Relaxed structures from a DFT study of a vacancy of N in BN (F-43m)

They can include metastable forms, forms that only their symmetry keeps from distorting, and reference structures, such as a clean host or a free molecule. Many lattices were held, and may come from another functional. Learned potentials proposed many of the starting structures, and made any amorphous part.

A supercell with the defect (108 B and 107 N atoms, charge +1), relaxed in r2SCAN:
215
Lattice="0 10.8294 0 -10.8294 0 0 0 0 10.8294" pbc="T T T"
B -3.612 0 0
B -5.415 1.804 -0.001
B -1.812 1.812 0.008
B -7.22 3.61 -0.001
B -3.611 3.611 0.001
B 0 3.612 0
B -9.024 5.412 0
B -5.414 5.414 0.001
B -1.804 5.415 -0.001
B -7.212 7.212 0.008
B -3.609 7.22 -0.001
B -5.412 9.024 0
B -0.054 0.055 0.054
B -8.97 8.97 0.054
N -9.927 0.889 0.889
N -6.322 0.899 0.899
N -2.707 0.902 0.902
N -8.125 2.703 0.899
N -4.513 2.706 0.901
N -0.903 2.707 0.902
N -9.927 4.512 0.901
N -6.318 4.511 0.901
N -2.706 4.513 0.902
N -8.122 6.318 0.902
N -4.511 6.318 0.901
N -0.899 6.322 0.899
N -9.926 8.135 0.889
N -6.318 8.122 0.902
N -2.703 8.125 0.899
N -8.135 9.927 0.889
N -4.512 9.927 0.901
N -0.889 9.927 0.889
B -5.415 0 1.804
B -1.812 0.008 1.812
B -7.221 1.804 1.803
B -3.613 1.807 1.807
B -0.008 1.812 1.812
B -9.025 3.61 1.804
B -5.415 3.609 1.805
B -1.807 3.613 1.807
B -7.217 5.412 1.807
B -3.609 5.415 1.805
B 0.001 5.415 1.804
B -9.017 7.212 1.812
B -5.412 7.217 1.807
B -1.804 7.221 1.803
B -10.826 9.028 1.807
B -7.212 9.016 1.812
B -3.609 9.025 1.804
B -9.028 10.826 1.807
N -8.125 0.899 2.702
N -4.513 0.902 2.706
N -0.902 0.902 2.706
N -9.927 2.705 2.705
N -6.319 2.706 2.705
N -2.708 2.708 2.707
N -8.123 4.511 2.706
N -4.512 4.512 2.707
N -0.902 4.513 2.706
N -9.926 6.32 2.705
N -6.317 6.317 2.707
N -2.706 6.319 2.705
N -8.122 8.122 2.706
N -4.511 8.123 2.706
N -0.899 8.125 2.702
N -9.927 9.927 2.706
N -6.32 9.926 2.705
N -2.705 9.928 2.705
B -7.22 0 3.609
B -3.61 0.001 3.61
B 0 0 3.612
B -9.025 1.804 3.609
B -5.415 1.806 3.609
B -1.807 1.807 3.612
B -7.219 3.61 3.609
B -3.61 3.611 3.61
B -0.001 3.611 3.61
B -9.023 5.414 3.61
B -5.414 5.414 3.61
B -1.805 5.415 3.609
B -7.217 7.218 3.612
B -3.609 7.219 3.609
B 0.001 7.221 3.609
B -9.024 9.024 3.612
B -5.414 9.023 3.61
B -1.804 9.025 3.609
N -9.927 0.902 4.512
N -6.318 0.902 4.511
N -2.706 0.902 4.513
N -8.123 2.706 4.511
N -4.512 2.707 4.512
N -0.902 2.706 4.513
N -9.927 4.512 4.512
N -6.318 4.512 4.512
N -2.707 4.512 4.512
N -8.123 6.318 4.513
N -4.512 6.318 4.512
N -0.902 6.318 4.511
N -9.927 8.123 4.512
N -6.318 8.123 4.513
N -2.706 8.123 4.511
N -8.123 9.927 4.512
N -4.512 9.927 4.512
N -0.902 9.927 4.512
B -9.024 0 5.412
B -5.414 0.001 5.413
B -1.804 0 5.415
B -7.217 1.807 5.411
B -3.609 1.806 5.415
B 0.001 1.804 5.415
B -9.023 3.611 5.413
B -5.414 3.611 5.413
B -1.805 3.609 5.415
B -7.219 5.415 5.415
B -3.61 5.414 5.413
B -0.001 5.414 5.413
B -9.025 7.221 5.415
B -5.415 7.219 5.415
B -1.807 7.218 5.411
B -7.22 9.025 5.415
B -3.61 9.023 5.413
B 0 9.024 5.412
N -8.122 0.903 6.318
N -4.511 0.902 6.318
N -0.899 0.899 6.322
N -9.926 2.705 6.319
N -6.317 2.708 6.317
N -2.706 2.706 6.318
N -8.123 4.513 6.318
N -4.512 4.512 6.317
N -0.902 4.511 6.318
N -9.927 6.32 6.319
N -6.319 6.319 6.318
N -2.708 6.317 6.317
N -8.125 8.125 6.322
N -4.513 8.123 6.318
N -0.903 8.122 6.318
N -9.927 9.927 6.318
N -6.32 9.928 6.319
N -2.705 9.927 6.319
B -7.212 0.008 7.212
B -3.609 0 7.22
B -9.016 1.813 7.212
B -5.411 1.807 7.217
B -1.803 1.804 7.22
B -7.217 3.613 7.217
B -3.609 3.61 7.219
B 0.001 3.61 7.22
B -9.025 5.415 7.22
B -5.415 5.415 7.219
B -1.807 5.412 7.217
B -7.221 7.221 7.22
B -3.613 7.218 7.217
B -0.008 7.212 7.212
B -9.028 9.028 7.216
B -5.415 9.025 7.22
B -1.812 9.016 7.212
B -10.826 10.826 7.217
N -9.926 0.889 8.135
N -6.318 0.903 8.122
N -2.703 0.899 8.125
N -8.122 2.707 8.122
N -4.511 2.706 8.122
N -0.899 2.703 8.125
N -9.927 4.512 8.123
N -6.318 4.513 8.122
N -2.706 4.511 8.122
N -8.125 6.322 8.125
N -4.513 6.318 8.122
N -0.903 6.318 8.122
N -9.927 8.136 8.135
N -6.322 8.125 8.125
N -2.707 8.122 8.122
N -8.135 9.928 8.135
N -4.512 9.927 8.123
N -0.889 9.927 8.135
B -5.412 0 9.024
B -8.969 0.056 8.969
B -10.826 1.808 9.027
B -7.212 1.813 9.016
B -3.609 1.804 9.024
B -9.024 3.612 9.024
B -5.414 3.611 9.023
B -1.804 3.61 9.024
B -7.22 5.415 9.024
B -3.61 5.414 9.023
B 0 5.412 9.024
B -9.028 7.217 9.027
B -5.415 7.221 9.024
B -1.812 7.212 9.016
B -7.217 9.028 9.027
B -3.612 9.024 9.024
B -0.054 8.97 8.969
B -1.807 10.826 9.027
N -8.135 0.889 9.926
N -4.512 0.902 9.927
N -0.889 0.889 9.927
N -9.927 2.706 9.927
N -6.32 2.705 9.926
N -2.705 2.705 9.927
N -8.123 4.512 9.927
N -4.512 4.512 9.926
N -0.902 4.512 9.927
N -9.927 6.318 9.927
N -6.32 6.32 9.927
N -2.705 6.32 9.926
N -8.135 8.136 9.927
N -4.512 8.123 9.927
N -0.889 8.135 9.926
N -6.318 9.927 9.927
N -2.706 9.927 9.927
B -9.028 1.808 10.826
B -10.826 7.217 10.826
B -1.807 9.028 10.826
B -7.217 10.826 10.826
